Relaxed structures from a DFT study of (benzene)(1,3-cyclohexadiene)ruthenium adsorbed on 4H-SiC(0001), with one OH on each top Si atom

They can include metastable forms and reference structures, such as a clean host or a free molecule. Learned potentials proposed many of the starting structures, and made any amorphous part.

A slab (C60H38O12RuSi48), relaxed in r2SCAN+rVV10 with the first 36 atoms held:
159
Lattice="10.6518 0 0 -5.3259 9.2248 0 0 0 32" pbc="T T F"
H 0 0 5
H 5.326 0 5
H 2.663 1.538 5
H 7.989 1.538 5
H 0 3.075 5
H 5.326 3.075 5
H -2.663 4.613 5
H 2.663 4.613 5
H 0 6.15 5
H 5.326 6.15 5
H -2.663 7.688 5
H 2.663 7.688 5
C 0 0 6.098
C 5.326 0 6.098
C 2.663 1.537 6.098
C 7.989 1.537 6.098
C 0 3.075 6.098
C 5.326 3.075 6.098
C -2.663 4.612 6.098
C 2.663 4.612 6.098
C 0 6.15 6.098
C 5.326 6.15 6.098
C -2.663 7.687 6.098
C 2.663 7.687 6.098
Si 3.551 0 6.729
Si 8.877 0 6.729
Si 0.888 1.537 6.729
Si 6.213 1.537 6.729
Si -1.775 3.075 6.729
Si 3.551 3.075 6.729
Si 0.888 4.612 6.729
Si 6.213 4.612 6.729
Si -1.775 6.15 6.729
Si 3.551 6.15 6.729
Si -4.438 7.687 6.729
Si 0.888 7.687 6.729
C 3.551 0.001 8.617
C 8.877 0.001 8.617
C 0.888 1.536 8.617
C 6.214 1.536 8.617
C -1.775 3.076 8.617
C 3.551 3.076 8.617
C 0.888 4.611 8.617
C 6.213 4.611 8.617
C -1.775 6.151 8.617
C 3.551 6.151 8.617
C -4.438 7.686 8.617
C 0.888 7.686 8.617
Si 2.663 1.539 9.246
Si 7.989 1.539 9.246
Si 0 3.073 9.245
Si 5.326 3.073 9.246
Si -2.663 4.614 9.246
Si 2.663 4.614 9.245
Si 0 6.148 9.245
Si 5.327 6.148 9.247
Si -2.663 7.689 9.247
Si 2.663 7.689 9.246
Si -5.326 9.223 9.246
Si 0 9.223 9.246
C 2.664 1.542 11.129
C 7.989 1.542 11.13
C 0 3.07 11.128
C 5.326 3.07 11.13
C -2.663 4.617 11.13
C 2.663 4.617 11.128
C 0.001 6.145 11.128
C 5.327 6.145 11.13
C -2.663 7.691 11.131
C 2.663 7.692 11.129
C 0 9.22 11.129
C 5.326 9.221 11.129
Si 1.775 0.007 11.765
Si 7.101 0.006 11.765
Si 4.439 1.53 11.765
Si 9.764 1.531 11.765
Si 1.775 3.082 11.762
Si 7.102 3.081 11.765
Si -0.887 4.606 11.762
Si 4.438 4.605 11.764
Si -3.55 6.156 11.767
Si 1.776 6.156 11.762
Si -0.887 7.68 11.764
Si 4.438 7.681 11.763
C 1.78 0.019 13.657
C 7.106 0.017 13.657
C 4.445 1.519 13.657
C 9.769 1.521 13.657
C 1.78 3.093 13.652
C 7.107 3.091 13.656
C -0.881 4.595 13.652
C 4.443 4.594 13.655
C -3.546 6.166 13.663
C 1.782 6.167 13.653
C -0.882 7.669 13.655
C 4.443 7.671 13.653
Si 2.675 1.56 14.262
Si 8.001 1.556 14.268
Si 0.013 3.056 14.263
Si 5.339 3.055 14.265
Si -2.648 4.63 14.266
Si 2.674 4.633 14.262
Si 0.013 6.128 14.263
Si 5.335 6.13 14.265
Si -2.651 7.709 14.264
Si 2.675 7.706 14.264
Si 0.011 9.203 14.267
Si 5.336 9.205 14.266
O 8.1 1.627 15.916
O 2.769 1.658 15.911
O 0.128 2.982 15.912
O 5.449 2.983 15.914
O -2.502 4.68 15.91
O 2.776 4.704 15.912
O 0.128 6.045 15.91
O 5.419 6.058 15.913
O -2.526 7.795 15.907
O 2.78 7.779 15.913
O -5.226 9.122 15.915
O 0.104 9.118 15.918
H 7.304 2.001 16.327
H 1.999 2.102 16.302
H -0.676 2.645 16.336
H 4.642 2.643 16.331
H 1.98 5.077 16.324
H -0.653 5.654 16.334
H 4.619 5.687 16.317
H 1.982 8.144 16.327
H -0.677 8.694 16.31
H 4.632 8.73 16.313
H 7.369 4.993 16.389
H -3.31 8.133 16.366
H 6.781 6.343 17.905
H -1.402 6.876 17.874
H 1.219 0.713 17.953
H 3.701 0.747 18.117
C -3.244 6.273 18.788
C -1.833 6.523 18.806
C 1.7 0.636 18.922
C 3.11 0.653 19.019
H -0.763 4.689 19.169
C -0.921 5.663 19.656
H 0.063 6.136 19.715
H -0.157 0.352 20.012
Ru -2.897 8.004 19.971
C 0.922 0.418 20.084
C 6.844 6.085 20.084
H 5.774 5.986 20.232
C 3.755 0.535 20.285
H 4.835 0.551 20.35
C -1.52 5.482 21.056
C -2.858 6.19 21.15
C 1.558 0.283 21.344
H -1.643 4.416 21.296
C 2.973 0.356 21.441
H -0.849 5.89 21.817
H 0.967 0.089 22.23
H -3.272 6.249 22.154
H 3.453 0.214 22.401

A slab (C60H38O12RuSi48), relaxed in r2SCAN+rVV10 with the first 36 atoms held:
159
Lattice="10.6518 0 0 -5.3259 9.2248 0 0 0 32" pbc="T T F"
H 0 0 5
H 5.326 0 5
H 2.663 1.538 5
H 7.989 1.538 5
H 0 3.075 5
H 5.326 3.075 5
H -2.663 4.613 5
H 2.663 4.613 5
H 0 6.15 5
H 5.326 6.15 5
H -2.663 7.688 5
H 2.663 7.688 5
C 0 0 6.098
C 5.326 0 6.098
C 2.663 1.537 6.098
C 7.989 1.537 6.098
C 0 3.075 6.098
C 5.326 3.075 6.098
C -2.663 4.612 6.098
C 2.663 4.612 6.098
C 0 6.15 6.098
C 5.326 6.15 6.098
C -2.663 7.687 6.098
C 2.663 7.687 6.098
Si 3.551 0 6.729
Si 8.877 0 6.729
Si 0.888 1.537 6.729
Si 6.213 1.537 6.729
Si -1.775 3.075 6.729
Si 3.551 3.075 6.729
Si 0.888 4.612 6.729
Si 6.213 4.612 6.729
Si -1.775 6.15 6.729
Si 3.551 6.15 6.729
Si -4.438 7.687 6.729
Si 0.888 7.687 6.729
C 3.55 0.002 8.617
C 8.877 0.001 8.617
C 0.888 1.536 8.617
C 6.213 1.536 8.617
C -1.775 3.076 8.617
C 3.551 3.076 8.617
C 0.888 4.611 8.617
C 6.213 4.611 8.617
C -1.775 6.151 8.617
C 3.551 6.151 8.617
C -4.438 7.686 8.617
C 0.888 7.686 8.617
Si 2.663 1.54 9.247
Si 7.989 1.539 9.246
Si 0.001 3.073 9.247
Si 5.326 3.073 9.246
Si -2.663 4.614 9.246
Si 2.663 4.614 9.247
Si 0 6.148 9.246
Si 5.326 6.148 9.246
Si -2.663 7.689 9.246
Si 2.663 7.689 9.246
Si -5.326 9.223 9.246
Si 0 9.223 9.246
C 2.662 1.543 11.131
C 7.989 1.542 11.129
C 0.001 3.07 11.131
C 5.326 3.071 11.129
C -2.663 4.617 11.129
C 2.663 4.617 11.131
C 0 6.146 11.129
C 5.326 6.145 11.129
C -2.663 7.692 11.129
C 2.663 7.692 11.129
C 0 9.22 11.129
C 5.326 9.22 11.128
Si 1.775 0.006 11.764
Si 7.101 0.007 11.763
Si 4.438 1.531 11.763
Si 9.764 1.53 11.764
Si 1.775 3.082 11.768
Si 7.101 3.082 11.764
Si -0.888 4.606 11.764
Si 4.439 4.606 11.765
Si -3.551 6.156 11.764
Si 1.775 6.157 11.764
Si -0.888 7.681 11.764
Si 4.439 7.681 11.763
C 1.78 0.017 13.656
C 7.105 0.018 13.654
C 4.443 1.52 13.653
C 9.769 1.519 13.654
C 1.78 3.093 13.664
C 7.106 3.092 13.656
C -0.883 4.595 13.655
C 4.444 4.595 13.657
C -3.546 6.167 13.656
C 1.78 6.169 13.655
C -0.883 7.67 13.656
C 4.445 7.67 13.653
Si 2.676 1.555 14.265
Si 8 1.557 14.264
Si 0.008 3.055 14.266
Si 5.337 3.053 14.265
Si -2.652 4.632 14.266
Si 2.674 4.638 14.267
Si 0.011 6.13 14.262
Si 5.338 6.13 14.265
Si -2.651 7.706 14.267
Si 2.676 7.71 14.261
Si -5.314 9.204 14.265
Si 0.011 9.205 14.265
O 2.805 1.615 15.913
O 8.107 1.631 15.913
O 0.085 2.972 15.915
O 5.43 2.96 15.916
O -2.553 4.707 15.915
O 2.784 4.734 15.914
O 0.116 6.048 15.91
O 5.444 6.053 15.914
O -2.548 7.774 15.915
O 2.8 7.787 15.905
O -5.205 9.131 15.913
O 0.118 9.138 15.911
H 7.307 1.99 16.327
H 4.667 2.5 16.302
H -0.717 2.587 16.305
H 7.307 5.091 16.322
H 2.026 5.167 16.339
H -0.678 5.68 16.329
H 4.637 5.704 16.325
H -3.347 8.134 16.331
H -0.672 8.773 16.338
H 4.649 8.768 16.331
H 2.002 1.911 16.366
H 2.019 8.15 16.351
H 1.343 3.518 17.847
H 3.833 3.755 17.946
H 1.031 7.184 17.916
H 3.453 6.831 18.309
H 1.636 8.65 18.677
C 1.863 3.413 18.789
C 1.449 7.577 18.845
C 3.284 3.531 18.851
C 2.752 6.861 19.142
H -0.47 6.915 19.619
H 0.058 3.163 19.952
C 1.14 3.205 19.979
C 0.451 7.372 19.992
C 3.968 3.397 20.079
H 5.047 3.494 20.11
Ru 2.412 5.016 20.231
H 0.156 8.336 20.432
C 3.329 6.925 20.451
H 4.393 7.012 20.639
C 1.055 6.48 21.057
C 1.818 3.131 21.225
C 3.231 3.23 21.275
C 2.395 6.715 21.507
H 0.353 6.128 21.811
H 1.25 3.03 22.142
H 3.744 3.18 22.227
H 2.712 6.636 22.541

A slab (C60H38O12RuSi48), relaxed in r2SCAN+rVV10 with the first 36 atoms held:
159
Lattice="10.6518 0 0 -5.3259 9.2248 0 0 0 32" pbc="T T F"
H 0 0 5
H 5.326 0 5
H 2.663 1.538 5
H 7.989 1.538 5
H 0 3.075 5
H 5.326 3.075 5
H -2.663 4.613 5
H 2.663 4.613 5
H 0 6.15 5
H 5.326 6.15 5
H -2.663 7.688 5
H 2.663 7.688 5
C 0 0 6.098
C 5.326 0 6.098
C 2.663 1.537 6.098
C 7.989 1.537 6.098
C 0 3.075 6.098
C 5.326 3.075 6.098
C -2.663 4.612 6.098
C 2.663 4.612 6.098
C 0 6.15 6.098
C 5.326 6.15 6.098
C -2.663 7.687 6.098
C 2.663 7.687 6.098
Si 3.551 0 6.729
Si 8.877 0 6.729
Si 0.888 1.537 6.729
Si 6.213 1.537 6.729
Si -1.775 3.075 6.729
Si 3.551 3.075 6.729
Si 0.888 4.612 6.729
Si 6.213 4.612 6.729
Si -1.775 6.15 6.729
Si 3.551 6.15 6.729
Si -4.438 7.687 6.729
Si 0.888 7.687 6.729
C 3.551 0.001 8.617
C 8.877 0.001 8.617
C 0.888 1.536 8.616
C 6.214 1.536 8.617
C -1.775 3.076 8.617
C 3.551 3.077 8.617
C 0.888 4.611 8.617
C 6.214 4.611 8.616
C -1.775 6.151 8.617
C 3.551 6.151 8.617
C -4.438 7.686 8.617
C 0.888 7.686 8.617
Si 2.663 1.539 9.246
Si 7.989 1.539 9.246
Si 0 3.073 9.246
Si 5.326 3.073 9.246
Si -2.663 4.614 9.245
Si 2.663 4.615 9.247
Si 0.001 6.148 9.247
Si 5.326 6.148 9.246
Si -2.663 7.689 9.246
Si 2.663 7.689 9.247
Si -5.325 9.223 9.245
Si 0 9.223 9.247
C 2.663 1.543 11.129
C 7.989 1.542 11.13
C 0 3.07 11.128
C 5.326 3.071 11.13
C -2.663 4.616 11.128
C 2.663 4.618 11.13
C 0.001 6.145 11.131
C 5.326 6.144 11.128
C -2.663 7.692 11.128
C 2.664 7.692 11.13
C 0.001 9.22 11.131
C 5.327 9.22 11.128
Si 1.776 0.007 11.763
Si 7.102 0.006 11.766
Si 4.439 1.531 11.764
Si 9.765 1.53 11.764
Si 1.775 3.083 11.763
Si 7.101 3.081 11.764
Si -0.888 4.605 11.763
Si 4.438 4.606 11.765
Si -3.55 6.156 11.762
Si 1.776 6.158 11.768
Si -0.888 7.681 11.764
Si 4.44 7.681 11.762
C 1.782 0.018 13.653
C 7.106 0.017 13.659
C 4.444 1.52 13.656
C 9.77 1.519 13.656
C 1.78 3.094 13.654
C 7.107 3.092 13.656
C -0.883 4.593 13.654
C 4.444 4.595 13.658
C -3.545 6.166 13.653
C 1.781 6.17 13.663
C -0.885 7.669 13.656
C 4.447 7.67 13.651
Si 2.675 1.559 14.26
Si 8.002 1.558 14.265
Si 0.012 3.054 14.264
Si 5.339 3.055 14.266
Si -2.651 4.632 14.263
Si 2.675 4.633 14.269
Si 0.009 6.128 14.262
Si 5.339 6.131 14.264
Si -2.654 7.706 14.264
Si 2.68 7.711 14.269
Si -5.312 9.204 14.264
Si 0.009 9.203 14.266
O 2.766 1.649 15.91
O 8.112 1.64 15.913
O 0.12 2.977 15.913
O 5.445 2.975 15.915
O -2.551 4.71 15.913
O 2.781 4.705 15.917
O 0.092 6.042 15.911
O 5.451 6.056 15.912
O -2.573 7.781 15.915
O 2.838 7.785 15.91
O -5.202 9.126 15.913
O 0.114 9.131 15.909
H 1.966 2.031 16.307
H 7.323 2.024 16.327
H -0.67 2.595 16.328
H 4.647 2.606 16.324
H 1.986 5.065 16.339
H 7.301 5.08 16.318
H -0.707 5.661 16.31
H 4.645 5.719 16.333
H -3.389 8.138 16.302
H 4.655 8.75 16.324
H 2.095 8.175 16.396
H -0.642 8.722 16.356
H 3.226 0.383 17.823
H 0.835 7.15 17.796
H 6.713 0.397 17.942
C 1.168 7.626 18.711
H -2.734 7.387 18.801
C 1.536 9.01 18.828
C 3.335 0.201 18.884
H 3.657 9.171 19.169
H 4.218 2.14 19.269
C -2.344 8.169 19.441
C 8.043 0.181 19.691
C 3.889 1.207 19.712
H 8.036 1.265 19.832
H 0.76 5.921 20.036
C 1.122 6.941 19.96
Ru -0.233 8.582 19.987
C -2.218 7.955 20.836
C 2.648 8.683 21.043
C 4.078 0.985 21.095
C 1.442 7.765 21.086
H 3.565 8.105 21.225
H -2.486 6.999 21.268
C -1.637 8.956 21.645
H 4.521 1.747 21.721
H 7.901 0.18 21.86
H 1.228 7.339 22.065
H -1.459 8.756 22.694

A slab (C60H38O12RuSi48), relaxed in r2SCAN+rVV10 with the first 36 atoms held:
159
Lattice="10.6518 0 0 -5.3259 9.2248 0 0 0 32" pbc="T T F"
H 0 0 5
H 5.326 0 5
H 2.663 1.538 5
H 7.989 1.538 5
H 0 3.075 5
H 5.326 3.075 5
H -2.663 4.613 5
H 2.663 4.613 5
H 0 6.15 5
H 5.326 6.15 5
H -2.663 7.688 5
H 2.663 7.688 5
C 0 0 6.098
C 5.326 0 6.098
C 2.663 1.537 6.098
C 7.989 1.537 6.098
C 0 3.075 6.098
C 5.326 3.075 6.098
C -2.663 4.612 6.098
C 2.663 4.612 6.098
C 0 6.15 6.098
C 5.326 6.15 6.098
C -2.663 7.687 6.098
C 2.663 7.687 6.098
Si 3.551 0 6.729
Si 8.877 0 6.729
Si 0.888 1.537 6.729
Si 6.213 1.537 6.729
Si -1.775 3.075 6.729
Si 3.551 3.075 6.729
Si 0.888 4.612 6.729
Si 6.213 4.612 6.729
Si -1.775 6.15 6.729
Si 3.551 6.15 6.729
Si -4.438 7.687 6.729
Si 0.888 7.687 6.729
C 3.551 0.001 8.617
C 8.877 0.001 8.617
C 0.888 1.536 8.617
C 6.214 1.536 8.617
C -1.775 3.076 8.617
C 3.551 3.076 8.617
C 0.888 4.611 8.617
C 6.214 4.611 8.617
C -1.775 6.151 8.617
C 3.551 6.151 8.617
C -4.438 7.686 8.617
C 0.888 7.686 8.617
Si 2.663 1.54 9.246
Si 7.989 1.539 9.246
Si 0 3.074 9.247
Si 5.326 3.073 9.246
Si -2.662 4.614 9.246
Si 2.663 4.614 9.246
Si 0 6.148 9.247
Si 5.326 6.148 9.246
Si -2.662 7.689 9.246
Si 2.663 7.689 9.246
Si -5.325 9.223 9.246
Si 0 9.223 9.246
C 2.664 1.543 11.129
C 7.989 1.542 11.129
C 0.001 3.071 11.131
C 5.326 3.071 11.129
C -2.662 4.617 11.13
C 2.664 4.617 11.13
C 0 6.145 11.131
C 5.326 6.145 11.129
C -2.662 7.692 11.128
C 2.663 7.692 11.129
C 0 9.22 11.129
C 5.327 9.22 11.129
Si 1.777 0.007 11.762
Si 7.101 0.006 11.764
Si 4.439 1.531 11.764
Si 9.765 1.531 11.764
Si 1.776 3.082 11.765
Si 7.101 3.082 11.763
Si -0.887 4.606 11.767
Si 4.439 4.606 11.765
Si -3.55 6.157 11.763
Si 1.776 6.157 11.765
Si -0.887 7.681 11.765
Si 4.438 7.681 11.763
C 1.784 0.018 13.652
C 7.106 0.017 13.656
C 4.444 1.521 13.656
C 9.77 1.518 13.655
C 1.782 3.093 13.657
C 7.106 3.094 13.653
C -0.882 4.595 13.662
C 4.444 4.596 13.657
C -3.545 6.168 13.654
C 1.781 6.169 13.656
C -0.881 7.67 13.657
C 4.443 7.67 13.654
Si 2.675 1.557 14.266
Si 7.999 1.559 14.259
Si 0.012 3.052 14.266
Si 5.338 3.056 14.265
Si -2.653 4.633 14.265
Si 2.675 4.634 14.266
Si 0.014 6.132 14.266
Si 5.338 6.131 14.264
Si -2.65 7.708 14.264
Si 2.676 7.709 14.268
Si -5.311 9.202 14.259
Si 0.012 9.206 14.267
O 2.781 1.637 15.915
O 8.098 1.643 15.905
O 0.123 2.963 15.913
O 5.439 2.98 15.914
O -2.569 4.716 15.915
O 2.767 4.726 15.917
O 0.134 6.065 15.915
O 5.45 6.059 15.913
O -2.542 7.779 15.912
O 2.786 7.78 15.915
O -5.174 9.125 15.901
O 0.117 9.136 15.915
H 1.979 1.994 16.329
H 7.301 2.006 16.323
H -0.642 2.544 16.339
H 4.647 2.597 16.323
H 7.283 5.103 16.307
H 1.997 5.178 16.3
H 4.649 5.708 16.334
H -3.347 8.13 16.326
H 1.998 8.149 16.343
H -0.681 8.774 16.332
H -0.669 5.748 16.354
H 4.704 8.768 16.366
H 9.242 0.866 17.8
H -1.405 4.004 17.928
H 1.08 4 18.038
H 1.017 0.365 18.32
C 9.509 0.602 18.819
C -0.908 3.982 18.89
C 0.504 3.985 18.954
C 0.247 0.373 19.085
H 3.053 8.019 19.126
H 7.477 0.274 19.397
C 3.126 9.03 19.556
Ru -0.317 2.189 20.042
H 7.88 3.935 20.023
C -1.692 3.935 20.08
C 1.148 3.857 20.207
H 2.228 3.805 20.261
C 0.561 0.3 20.472
H 1.584 0.229 20.824
C 3.458 8.965 21.051
C 10.079 0.476 21.332
C -1.041 3.852 21.327
C 0.376 3.804 21.396
H 3.537 7.923 21.391
H 7.983 0.193 21.642
H -1.625 3.763 22.234
H -0.351 0.621 22.387
H 0.864 3.684 22.354
